Relaxed structures: P6/mmm LaZn5(10-10) on P-3m1 MgBr2(0001)

5 cells of LaZn5(10-10) on 9 of MgBr2(0001), with [1-21-6] along [5-4-10]; the film is strained by +1.9% and −1.2% in the plane and −0.2% along its normal. The learned potential PET-MAD placed the film on the substrate, for up to three pairs of terminations. DFT then relaxed up to 6 Å on each side of the interface, with the rest of the substrate held and the rest of the film rigid, and the same atoms of each slab alone.

The interface (54 Br, 15 La, 27 Mg and 75 Zn atoms), relaxed in r2SCAN+rVV10:
171
Lattice="-1.9118 9.9341 0 -11.4709 0 0 0 0 44.8" pbc="T T F"
Br -9.557 1.105 7.155
Br -5.733 1.105 7.155
Br -1.91 1.105 7.155
Br -11.469 4.416 7.155
Br -7.645 4.416 7.155
Br -3.821 4.416 7.155
Br -9.557 7.728 7.155
Br -5.733 7.728 7.155
Br -1.91 7.728 7.155
Mg -7.647 0.002 8.658
Mg -3.823 0.002 8.658
Mg 0 0.002 8.658
Mg -9.559 3.314 8.658
Mg -5.735 3.314 8.658
Mg -1.912 3.314 8.658
Mg -11.471 6.625 8.658
Mg -7.647 6.625 8.658
Mg -3.823 6.625 8.658
Br -11.468 2.209 10.153
Br -7.645 2.209 10.153
Br -3.821 2.209 10.153
Br -9.557 5.52 10.153
Br -5.733 5.52 10.153
Br -1.909 5.52 10.153
Br -11.468 8.832 10.153
Br -7.645 8.832 10.153
Br -3.821 8.832 10.153
Br -9.559 1.104 13.412
Br -5.735 1.104 13.412
Br -1.912 1.104 13.412
Br -11.471 4.415 13.412
Br -7.647 4.415 13.412
Br -3.824 4.415 13.412
Br -9.559 7.726 13.412
Br -5.735 7.726 13.412
Br -1.912 7.726 13.412
Mg -7.647 0 14.91
Mg -3.824 0 14.91
Mg 0 0 14.91
Mg -9.559 3.311 14.91
Mg -5.735 3.311 14.91
Mg -1.912 3.311 14.91
Mg -11.471 6.623 14.91
Mg -7.647 6.623 14.91
Mg -3.824 6.623 14.91
Br -11.471 2.208 16.407
Br -7.647 2.208 16.407
Br -3.824 2.208 16.407
Br -9.559 5.519 16.407
Br -5.735 5.519 16.407
Br -1.912 5.519 16.407
Br -11.471 8.83 16.407
Br -7.647 8.83 16.407
Br -3.824 8.83 16.407
Br -9.551 1.135 19.498
Br -5.736 1.071 19.492
Br -1.899 1.129 19.545
Br -7.647 4.448 19.504
Br -3.812 4.385 19.476
Br -9.571 7.708 19.527
Br -1.897 7.728 19.48
Br -5.727 7.759 19.511
Br -11.474 4.42 19.563
Mg -3.8 6.61 20.939
Mg -7.658 0.01 21
Mg -3.821 0.007 21.016
Mg -9.535 3.32 21.006
Mg -5.728 3.306 20.956
Mg -11.497 6.641 21.047
Mg -7.636 6.632 20.998
Mg -13.349 9.931 20.971
Mg -1.927 3.322 21.055
Br -7.6 2.236 22.485
Br -3.873 2.176 22.51
Br -9.572 5.527 22.548
Br -5.684 5.548 22.47
Br -1.957 5.515 22.515
Br -7.677 8.807 22.514
Br -3.776 8.845 22.499
Br -11.465 8.85 22.508
Br -11.449 2.22 22.554
La -0.554 0.037 25.62
La -5.561 2.058 25.633
La -10.529 4.032 25.624
La -3.999 6 25.624
La -9.02 8.028 25.625
Zn -8.802 1.036 25.703
Zn -2.329 3.064 25.71
Zn -7.272 5.005 25.71
Zn -12.259 7.022 25.7
Zn -5.76 9.009 25.713
Zn -3.053 1.049 27.09
Zn -8.054 3.036 27.112
Zn -1.524 5.024 27.121
Zn -6.513 7.01 27.079
Zn -11.482 8.996 27.132
Zn -7.542 0.554 27.935
Zn -10.075 1.561 27.931
Zn -1.037 2.528 27.92
Zn -3.576 3.542 27.934
Zn -6.007 4.522 27.924
Zn -8.55 5.543 27.917
Zn -10.984 6.51 27.934
Zn -2.042 7.514 27.936
Zn -4.475 8.487 27.912
Zn -7.021 9.512 27.922
Zn -0.588 0.058 28.691
Zn -5.561 2.049 28.701
Zn -10.53 4.036 28.694
Zn -4.029 6.019 28.694
Zn -9.002 8.013 28.696
La -3.073 1.052 30.205
Zn -11.296 2.049 30.247
La -8.045 3.047 30.211
Zn -4.795 4.037 30.25
La -1.545 5.025 30.214
Zn -9.763 6.023 30.248
La -6.515 7.018 30.201
Zn -3.267 8.009 30.247
La -11.487 9.004 30.218
Zn -6.322 0.062 30.251
Zn -0.589 0.064 31.81
Zn -5.56 2.05 31.81
Zn -10.53 4.037 31.81
Zn -4.03 6.024 31.81
Zn -9.001 8.011 31.81
Zn -7.566 0.559 32.586
Zn -10.052 1.55 32.584
Zn -1.066 2.546 32.586
Zn -3.552 3.537 32.584
Zn -6.037 4.532 32.586
Zn -8.523 5.523 32.584
Zn -11.007 6.519 32.586
Zn -2.023 7.51 32.584
Zn -4.507 8.506 32.586
Zn -6.993 9.497 32.584
Zn -3.076 1.057 33.314
Zn -8.046 3.043 33.314
Zn -1.546 5.03 33.314
Zn -6.517 7.017 33.314
Zn -11.488 9.004 33.314
La -0.59 0.062 34.86
Zn -8.814 1.056 34.88
La -5.561 2.049 34.86
Zn -2.314 3.042 34.88
La -10.531 4.036 34.86
Zn -7.284 5.029 34.88
La -4.031 6.022 34.86
Zn -12.255 7.016 34.88
La -9.002 8.009 34.86
Zn -5.755 9.003 34.88
Zn -3.079 1.052 36.773
Zn -8.05 3.038 36.773
Zn -1.55 5.025 36.773
Zn -6.521 7.012 36.773
Zn -11.491 8.999 36.773
Zn -7.516 0.532 37.053
Zn -10.116 1.572 37.053
Zn -1.016 2.519 37.053
Zn -3.616 3.558 37.053
Zn -5.987 4.505 37.053
Zn -8.587 5.545 37.053
Zn -10.957 6.492 37.053
Zn -2.087 7.532 37.053
Zn -4.457 8.479 37.053
Zn -7.057 9.519 37.053
Zn -0.598 0.058 37.823
Zn -5.569 2.045 37.823
Zn -10.539 4.032 37.823
Zn -4.039 6.019 37.823
Zn -9.01 8.005 37.823

The strained slab of P6/mmm LaZn5(10-10) alone (15 La and 75 Zn atoms), relaxed in r2SCAN+rVV10:
90
Lattice="-1.9118 9.9341 0 -11.4709 0 0 0 0 25.6" pbc="T T F"
La -0.584 0.066 6.69
Zn -8.803 1.058 6.729
La -5.552 2.05 6.692
Zn -2.299 3.044 6.727
La -10.525 4.038 6.693
Zn -7.275 5.032 6.727
La -4.017 6.024 6.694
Zn -12.243 7.018 6.729
La -9.002 8.015 6.694
Zn -5.745 9.006 6.726
Zn -3.068 1.057 8.172
Zn -8.038 3.045 8.17
Zn -1.536 5.031 8.174
Zn -6.509 7.018 8.168
Zn -11.484 9.007 8.175
Zn -7.539 0.551 8.986
Zn -10.069 1.567 8.986
Zn -1.039 2.537 8.987
Zn -3.569 3.552 8.984
Zn -6.009 4.526 8.985
Zn -8.539 5.54 8.985
Zn -10.98 6.512 8.987
Zn -2.04 7.526 8.985
Zn -4.481 8.498 8.986
Zn -7.011 9.512 8.984
Zn -0.583 0.064 9.763
Zn -5.554 2.052 9.765
Zn -10.525 4.039 9.766
Zn -4.024 6.025 9.767
Zn -8.995 8.013 9.766
Zn -6.319 0.066 11.316
La -3.069 1.058 11.275
Zn -11.29 2.052 11.316
La -8.04 3.046 11.274
Zn -4.79 4.039 11.316
La -1.539 5.032 11.276
Zn -9.76 6.026 11.316
La -6.51 7.018 11.274
Zn -3.26 8.014 11.316
La -11.481 9.006 11.276
Zn -0.584 0.067 12.876
Zn -5.554 2.054 12.876
Zn -10.525 4.04 12.876
Zn -4.025 6.027 12.876
Zn -8.996 8.014 12.876
Zn -7.561 0.562 13.652
Zn -10.047 1.553 13.65
Zn -1.061 2.549 13.652
Zn -3.547 3.54 13.65
Zn -6.031 4.536 13.652
Zn -8.518 5.526 13.65
Zn -11.002 6.522 13.652
Zn -2.018 7.513 13.65
Zn -4.502 8.509 13.652
Zn -6.988 9.5 13.65
Zn -3.071 1.06 14.381
Zn -8.041 3.047 14.381
Zn -1.541 5.033 14.381
Zn -6.512 7.02 14.381
Zn -11.483 9.007 14.381
La -0.585 0.065 15.927
Zn -8.809 1.059 15.947
La -5.555 2.052 15.927
Zn -2.308 3.045 15.947
La -10.526 4.039 15.927
Zn -7.279 5.032 15.947
La -4.026 6.026 15.927
Zn -12.25 7.019 15.947
La -8.997 8.012 15.927
Zn -5.75 9.006 15.947
Zn -3.074 1.055 17.84
Zn -8.045 3.041 17.84
Zn -1.545 5.028 17.84
Zn -6.515 7.015 17.84
Zn -11.486 9.002 17.84
Zn -7.511 0.535 18.119
Zn -10.111 1.575 18.12
Zn -1.011 2.522 18.119
Zn -3.611 3.562 18.12
Zn -5.982 4.509 18.119
Zn -8.582 5.548 18.12
Zn -10.952 6.495 18.119
Zn -2.081 7.535 18.12
Zn -4.452 8.482 18.119
Zn -7.052 9.522 18.12
Zn -0.593 0.061 18.889
Zn -5.563 2.048 18.889
Zn -10.534 4.035 18.889
Zn -4.034 6.022 18.889
Zn -9.005 8.008 18.889

The interface (54 Br, 15 La, 27 Mg and 75 Zn atoms), relaxed in r2SCAN+rVV10:
171
Lattice="-1.9118 9.9341 0 -11.4709 0 0 0 0 44.8" pbc="T T F"
Br -9.557 1.105 7.207
Br -5.733 1.105 7.207
Br -1.91 1.105 7.207
Br -11.469 4.416 7.207
Br -7.645 4.416 7.207
Br -3.821 4.416 7.207
Br -9.557 7.728 7.207
Br -5.733 7.728 7.207
Br -1.91 7.728 7.207
Mg -7.647 0.002 8.71
Mg -3.823 0.002 8.71
Mg 0 0.002 8.71
Mg -9.559 3.314 8.71
Mg -5.735 3.314 8.71
Mg -1.912 3.314 8.71
Mg -11.471 6.625 8.71
Mg -7.647 6.625 8.71
Mg -3.823 6.625 8.71
Br -11.468 2.209 10.205
Br -7.645 2.209 10.205
Br -3.821 2.209 10.205
Br -9.557 5.52 10.205
Br -5.733 5.52 10.205
Br -1.909 5.52 10.205
Br -11.468 8.832 10.205
Br -7.645 8.832 10.205
Br -3.821 8.832 10.205
Br -9.559 1.104 13.465
Br -5.735 1.104 13.465
Br -1.912 1.104 13.465
Br -11.471 4.415 13.465
Br -7.647 4.415 13.465
Br -3.824 4.415 13.465
Br -9.559 7.726 13.465
Br -5.735 7.726 13.465
Br -1.912 7.726 13.465
Mg -7.647 0 14.962
Mg -3.824 0 14.962
Mg 0 0 14.962
Mg -9.559 3.311 14.962
Mg -5.735 3.311 14.962
Mg -1.912 3.311 14.962
Mg -11.471 6.623 14.962
Mg -7.647 6.623 14.962
Mg -3.824 6.623 14.962
Br -11.471 2.208 16.46
Br -7.647 2.208 16.46
Br -3.824 2.208 16.46
Br -9.559 5.519 16.46
Br -5.735 5.519 16.46
Br -1.912 5.519 16.46
Br -11.471 8.83 16.46
Br -7.647 8.83 16.46
Br -3.824 8.83 16.46
Br -9.525 1.109 19.644
Br -5.73 1.123 19.61
Br -1.89 1.111 19.596
Br -11.453 4.421 19.59
Br -7.615 4.413 19.635
Br -3.815 4.441 19.62
Br -9.546 7.737 19.597
Br -5.709 7.73 19.613
Br -1.887 7.747 19.632
Mg -11.459 0.027 21.12
Mg -3.81 0.015 21.094
Mg -9.556 3.338 21.116
Mg -5.698 3.316 21.123
Mg -1.892 3.316 21.092
Mg -11.44 6.613 21.102
Mg -7.641 6.644 21.104
Mg -3.798 6.645 21.122
Mg -9.52 9.922 21.118
Br -11.454 2.229 22.598
Br -7.622 2.217 22.637
Br -3.798 2.215 22.59
Br -9.537 5.532 22.593
Br -1.883 5.517 22.601
Br -5.719 5.552 22.631
Br -11.436 8.82 22.626
Br -7.619 8.838 22.591
Br -3.807 8.863 22.611
Zn -2.544 0.232 25.618
Zn -7.523 2.227 25.585
Zn -1.027 4.219 25.62
Zn -5.982 6.189 25.595
Zn -10.976 8.198 25.598
Zn -5.038 1.227 26.197
Zn -10.004 3.224 26.211
Zn -3.507 5.202 26.215
Zn -8.478 7.192 26.199
Zn -1.976 9.182 26.231
Zn -9.515 0.744 26.349
Zn -0.558 1.728 26.334
Zn -3.013 2.724 26.331
Zn -5.526 3.707 26.345
Zn -7.978 4.71 26.341
Zn -10.507 5.706 26.329
Zn -1.489 6.704 26.343
Zn -3.995 7.68 26.343
Zn -6.448 8.68 26.33
Zn -8.976 9.675 26.338
La -2.551 0.238 28.591
Zn -10.769 1.233 28.58
La -7.52 2.226 28.583
Zn -4.271 3.22 28.578
La -1.022 4.214 28.592
Zn -9.241 5.207 28.57
La -5.991 6.197 28.585
Zn -2.74 7.194 28.584
La -10.962 8.188 28.586
Zn -7.712 9.18 28.569
Zn -5.036 1.232 30.148
Zn -10.005 3.221 30.148
Zn -3.507 5.206 30.149
Zn -8.476 7.193 30.147
Zn -1.976 9.181 30.149
Zn -9.528 0.734 30.931
Zn -0.541 1.73 30.933
Zn -3.027 2.721 30.931
Zn -5.512 3.717 30.933
Zn -7.998 4.708 30.931
Zn -10.483 5.704 30.933
Zn -1.498 6.695 30.931
Zn -3.983 7.691 30.933
Zn -6.469 8.682 30.931
Zn -8.953 9.678 30.933
Zn -2.55 0.242 31.707
Zn -7.521 2.228 31.707
Zn -1.021 4.215 31.707
Zn -5.992 6.202 31.707
Zn -10.963 8.189 31.707
Zn -8.284 0.238 33.222
La -5.037 1.234 33.232
Zn -1.784 2.225 33.222
La -10.008 3.221 33.232
Zn -6.755 4.212 33.222
La -3.508 5.208 33.232
Zn -11.726 6.199 33.222
La -8.479 7.194 33.232
Zn -5.225 8.186 33.222
La -1.978 9.181 33.232
Zn -2.552 0.241 34.77
Zn -7.523 2.228 34.77
Zn -1.022 4.215 34.77
Zn -5.993 6.201 34.77
Zn -10.964 8.188 34.77
Zn -9.5 0.724 35.54
Zn -0.574 1.742 35.537
Zn -3 2.71 35.54
Zn -5.545 3.729 35.537
Zn -7.971 4.697 35.54
Zn -10.516 5.715 35.537
Zn -1.47 6.684 35.54
Zn -4.015 7.702 35.537
Zn -6.441 8.671 35.54
Zn -8.986 9.689 35.537
Zn -5.033 1.232 36.314
Zn -10.003 3.219 36.314
Zn -3.503 5.206 36.314
Zn -8.474 7.193 36.314
Zn -1.974 9.18 36.314
Zn -10.779 1.235 37.754
Zn -4.279 3.222 37.754
Zn -9.25 5.209 37.754
Zn -2.75 7.196 37.754
Zn -7.72 9.182 37.754
La -2.548 0.238 37.86
La -7.519 2.224 37.86
La -1.019 4.211 37.86
La -5.99 6.198 37.86
La -10.96 8.185 37.86

The strained slab of P6/mmm LaZn5(10-10) alone (15 La and 75 Zn atoms), relaxed in r2SCAN+rVV10:
90
Lattice="-1.9118 9.9341 0 -11.4709 0 0 0 0 25.6" pbc="T T F"
Zn -2.537 0.241 6.656
Zn -7.508 2.228 6.656
Zn -1.008 4.214 6.656
Zn -5.979 6.201 6.657
Zn -10.949 8.188 6.656
Zn -5.022 1.234 7.239
Zn -9.992 3.221 7.224
Zn -3.493 5.207 7.236
Zn -8.463 7.195 7.246
Zn -1.963 9.181 7.225
Zn -9.503 0.741 7.364
Zn -0.541 1.728 7.364
Zn -3.001 2.727 7.364
Zn -5.513 3.715 7.365
Zn -7.973 4.713 7.365
Zn -10.484 5.701 7.364
Zn -1.473 6.701 7.364
Zn -3.982 7.688 7.365
Zn -6.442 8.687 7.365
Zn -8.955 9.676 7.365
La -2.534 0.242 9.63
Zn -10.756 1.236 9.613
La -7.507 2.229 9.63
Zn -4.256 3.222 9.612
La -1.006 4.215 9.63
Zn -9.227 5.209 9.613
La -5.976 6.202 9.63
Zn -2.727 7.196 9.613
La -10.948 8.189 9.63
Zn -7.697 9.183 9.612
Zn -5.02 1.236 11.181
Zn -9.991 3.223 11.181
Zn -3.49 5.209 11.181
Zn -8.462 7.197 11.181
Zn -1.961 9.183 11.181
Zn -9.512 0.738 11.956
Zn -0.526 1.734 11.958
Zn -3.012 2.724 11.956
Zn -5.497 3.72 11.958
Zn -7.983 4.711 11.956
Zn -10.467 5.707 11.958
Zn -1.483 6.698 11.956
Zn -3.967 7.694 11.958
Zn -6.454 8.685 11.956
Zn -8.938 9.681 11.958
Zn -2.535 0.245 12.733
Zn -7.506 2.232 12.733
Zn -1.006 4.218 12.733
Zn -5.976 6.205 12.733
Zn -10.947 8.192 12.733
Zn -8.269 0.242 14.248
Zn -1.769 2.228 14.248
Zn -6.739 4.215 14.248
Zn -11.71 6.202 14.248
Zn -5.21 8.189 14.248
La -5.022 1.237 14.258
La -9.993 3.224 14.258
La -3.493 5.211 14.258
La -8.463 7.198 14.258
La -1.963 9.184 14.258
Zn -2.537 0.244 15.796
Zn -7.507 2.231 15.796
Zn -1.007 4.218 15.796
Zn -5.978 6.205 15.796
Zn -10.949 8.191 15.796
Zn -9.485 0.727 16.566
Zn -0.559 1.745 16.563
Zn -2.985 2.714 16.566
Zn -5.529 3.732 16.563
Zn -7.955 4.7 16.566
Zn -10.5 5.719 16.563
Zn -1.455 6.687 16.566
Zn -4 7.706 16.563
Zn -6.426 8.674 16.566
Zn -8.971 9.692 16.563
Zn -5.017 1.236 17.34
Zn -9.988 3.222 17.34
Zn -3.488 5.209 17.34
Zn -8.459 7.196 17.34
Zn -1.958 9.183 17.34
Zn -10.764 1.238 18.78
Zn -4.264 3.225 18.78
Zn -9.235 5.212 18.78
Zn -2.735 7.199 18.78
Zn -7.705 9.186 18.78
La -2.533 0.241 18.886
La -7.504 2.228 18.886
La -1.004 4.214 18.886
La -5.974 6.201 18.886
La -10.945 8.188 18.886

The interface (54 Br, 15 La, 27 Mg and 75 Zn atoms), relaxed in r2SCAN+rVV10:
171
Lattice="-1.9118 9.9341 0 -11.4709 0 0 0 0 44.8" pbc="T T F"
Br -9.557 1.105 6.953
Br -5.733 1.105 6.953
Br -1.91 1.105 6.953
Br -11.469 4.416 6.953
Br -7.645 4.416 6.953
Br -3.821 4.416 6.953
Br -9.557 7.728 6.953
Br -5.733 7.728 6.953
Br -1.91 7.728 6.953
Mg -7.647 0.002 8.456
Mg -3.823 0.002 8.456
Mg 0 0.002 8.456
Mg -9.559 3.314 8.456
Mg -5.735 3.314 8.456
Mg -1.912 3.314 8.456
Mg -11.471 6.625 8.456
Mg -7.647 6.625 8.456
Mg -3.823 6.625 8.456
Br -11.468 2.209 9.951
Br -7.645 2.209 9.951
Br -3.821 2.209 9.951
Br -9.557 5.52 9.951
Br -5.733 5.52 9.951
Br -1.909 5.52 9.951
Br -11.468 8.832 9.951
Br -7.645 8.832 9.951
Br -3.821 8.832 9.951
Br -9.559 1.104 13.21
Br -5.735 1.104 13.21
Br -1.912 1.104 13.21
Br -11.471 4.415 13.21
Br -7.647 4.415 13.21
Br -3.824 4.415 13.21
Br -9.559 7.726 13.21
Br -5.735 7.726 13.21
Br -1.912 7.726 13.21
Mg -7.647 0 14.708
Mg -3.824 0 14.708
Mg 0 0 14.708
Mg -9.559 3.311 14.708
Mg -5.735 3.311 14.708
Mg -1.912 3.311 14.708
Mg -11.471 6.623 14.708
Mg -7.647 6.623 14.708
Mg -3.824 6.623 14.708
Br -11.471 2.208 16.205
Br -7.647 2.208 16.205
Br -3.824 2.208 16.205
Br -9.559 5.519 16.205
Br -5.735 5.519 16.205
Br -1.912 5.519 16.205
Br -11.471 8.83 16.205
Br -7.647 8.83 16.205
Br -3.824 8.83 16.205
Br -1.929 1.096 19.321
Br -11.496 4.42 19.332
Br -7.659 4.39 19.343
Br -9.595 7.742 19.349
Br -5.751 7.707 19.323
Br -9.564 1.078 19.361
Br -5.773 1.115 19.366
Br -3.849 4.41 19.371
Br -1.92 7.708 19.367
Mg -9.591 3.305 20.822
Mg -1.918 3.304 20.827
Mg -7.677 6.624 20.801
Mg -5.751 9.931 20.8
Mg -1.937 9.92 20.838
Mg -5.762 3.3 20.877
Mg -11.482 6.614 20.863
Mg -3.846 6.608 20.853
Mg -9.581 9.925 20.886
Br -11.499 2.185 22.304
Br -3.813 2.198 22.337
Br -9.567 5.507 22.304
Br -5.791 5.522 22.341
Br -7.639 8.828 22.315
Br -3.87 8.812 22.312
Br -7.697 2.213 22.38
Br -1.915 5.504 22.369
Br -11.499 8.822 22.391
Zn -5.653 1.607 25.175
Zn -10.602 3.662 25.208
Zn -4.098 5.636 25.2
Zn -9.095 7.574 25.18
Zn -2.555 9.663 25.22
Zn -11.37 1.686 26.621
Zn -4.89 3.641 26.619
Zn -9.861 5.632 26.624
Zn -3.339 7.641 26.607
Zn -8.344 9.588 26.625
La -3.175 0.686 26.688
La -8.105 2.646 26.668
La -1.644 4.66 26.676
La -6.591 6.627 26.684
La -11.56 8.621 26.662
Zn -5.648 1.658 28.242
Zn -10.612 3.651 28.229
Zn -4.115 5.642 28.239
Zn -9.087 7.614 28.235
Zn -2.584 9.619 28.23
Zn -7.671 0.172 28.93
Zn -10.124 1.167 28.926
Zn -1.168 2.166 28.929
Zn -3.622 3.155 28.924
Zn -6.141 4.15 28.927
Zn -8.594 5.135 28.93
Zn -11.111 6.134 28.93
Zn -2.092 7.132 28.919
Zn -4.609 8.129 28.924
Zn -7.064 9.109 28.929
Zn -8.132 2.655 29.743
Zn -1.635 4.65 29.746
Zn -11.575 8.619 29.74
Zn -3.163 0.674 29.752
Zn -6.602 6.631 29.75
Zn -8.897 0.672 31.326
La -5.648 1.664 31.327
Zn -2.397 2.659 31.326
La -10.619 3.651 31.327
Zn -7.367 4.645 31.326
La -4.119 5.637 31.327
Zn -12.338 6.632 31.326
La -9.089 7.624 31.327
Zn -5.838 8.619 31.326
La -2.589 9.611 31.327
Zn -3.161 0.674 32.888
Zn -8.132 2.66 32.888
Zn -1.631 4.647 32.888
Zn -6.602 6.634 32.888
Zn -11.573 8.621 32.888
Zn -7.664 0.179 33.614
Zn -10.131 1.165 33.621
Zn -1.164 2.166 33.614
Zn -3.631 3.152 33.621
Zn -6.135 4.153 33.614
Zn -8.602 5.139 33.621
Zn -11.105 6.14 33.614
Zn -2.102 7.126 33.621
Zn -4.605 8.126 33.614
Zn -7.072 9.112 33.621
Zn -5.651 1.668 34.391
Zn -10.621 3.655 34.391
Zn -4.121 5.642 34.391
Zn -9.092 7.629 34.391
Zn -2.592 9.615 34.391
Zn -11.39 1.669 35.844
Zn -4.89 3.656 35.844
Zn -9.861 5.642 35.844
Zn -3.36 7.629 35.844
Zn -8.331 9.616 35.844
La -3.164 0.676 36.022
La -8.135 2.663 36.022
La -1.635 4.65 36.022
La -6.606 6.636 36.022
La -11.576 8.623 36.022
Zn -5.653 1.667 37.699
Zn -10.623 3.654 37.699
Zn -4.123 5.64 37.699
Zn -9.094 7.627 37.699
Zn -2.594 9.614 37.699
Zn -7.723 0.196 38.023
Zn -10.087 1.153 38.018
Zn -1.223 2.182 38.023
Zn -3.587 3.14 38.018
Zn -6.194 4.169 38.023
Zn -8.557 5.127 38.018
Zn -11.165 6.156 38.023
Zn -2.057 7.114 38.018
Zn -4.664 8.143 38.023
Zn -7.028 9.101 38.018

The strained slab of P6/mmm LaZn5(10-10) alone (15 La and 75 Zn atoms), relaxed in r2SCAN+rVV10:
90
Lattice="-1.9118 9.9341 0 -11.4709 0 0 0 0 25.92" pbc="T T F"
Zn -5.661 1.646 6.468
Zn -10.635 3.633 6.464
Zn -4.131 5.623 6.462
Zn -9.104 7.608 6.469
Zn -2.603 9.595 6.457
Zn -11.395 1.654 7.948
Zn -4.895 3.642 7.947
Zn -9.865 5.627 7.947
Zn -3.365 7.616 7.948
Zn -8.337 9.602 7.947
La -3.167 0.669 7.99
La -8.142 2.659 7.992
La -1.641 4.645 7.99
La -6.609 6.63 7.992
La -11.586 8.621 7.991
Zn -5.657 1.658 9.543
Zn -10.629 3.646 9.544
Zn -4.127 5.631 9.544
Zn -9.099 7.62 9.543
Zn -2.599 9.606 9.545
Zn -7.68 0.173 10.249
Zn -3.633 3.148 10.25
Zn -6.151 4.146 10.25
Zn -8.604 5.136 10.25
Zn -11.122 6.134 10.249
Zn -7.075 9.108 10.249
Zn -10.134 1.163 10.251
Zn -1.18 2.16 10.251
Zn -2.104 7.122 10.251
Zn -4.622 8.12 10.251
Zn -3.172 0.668 11.061
Zn -8.142 2.655 11.062
Zn -1.642 4.642 11.061
Zn -6.613 6.628 11.062
Zn -11.584 8.616 11.061
Zn -8.906 0.669 12.635
La -5.657 1.661 12.636
Zn -2.406 2.655 12.635
La -10.628 3.647 12.636
Zn -7.376 4.642 12.635
La -4.128 5.634 12.636
Zn -12.347 6.629 12.635
La -9.099 7.621 12.636
Zn -5.847 8.616 12.635
La -2.599 9.608 12.636
Zn -3.17 0.67 14.198
Zn -8.141 2.657 14.198
Zn -1.641 4.644 14.198
Zn -6.611 6.631 14.198
Zn -11.582 8.617 14.198
Zn -7.673 0.176 14.924
Zn -10.14 1.162 14.93
Zn -1.173 2.163 14.924
Zn -3.64 3.148 14.93
Zn -6.144 4.149 14.924
Zn -8.611 5.135 14.93
Zn -11.115 6.136 14.924
Zn -2.111 7.122 14.93
Zn -4.615 8.123 14.924
Zn -7.082 9.109 14.93
Zn -5.66 1.665 15.7
Zn -10.631 3.652 15.7
Zn -4.13 5.638 15.7
Zn -9.101 7.625 15.7
Zn -2.601 9.612 15.7
Zn -11.399 1.665 17.154
Zn -4.899 3.652 17.154
Zn -9.87 5.639 17.154
Zn -3.37 7.626 17.154
Zn -8.34 9.613 17.154
La -3.174 0.673 17.331
La -8.144 2.66 17.331
La -1.644 4.646 17.331
La -6.615 6.633 17.331
La -11.586 8.62 17.331
Zn -5.662 1.663 19.009
Zn -10.633 3.65 19.009
Zn -4.132 5.637 19.009
Zn -9.103 7.624 19.009
Zn -2.603 9.611 19.009
Zn -7.732 0.192 19.332
Zn -10.096 1.15 19.327
Zn -1.232 2.179 19.332
Zn -3.596 3.137 19.327
Zn -6.203 4.166 19.332
Zn -8.567 5.124 19.327
Zn -11.174 6.153 19.332
Zn -2.067 7.11 19.327
Zn -4.673 8.14 19.332
Zn -7.037 9.097 19.327
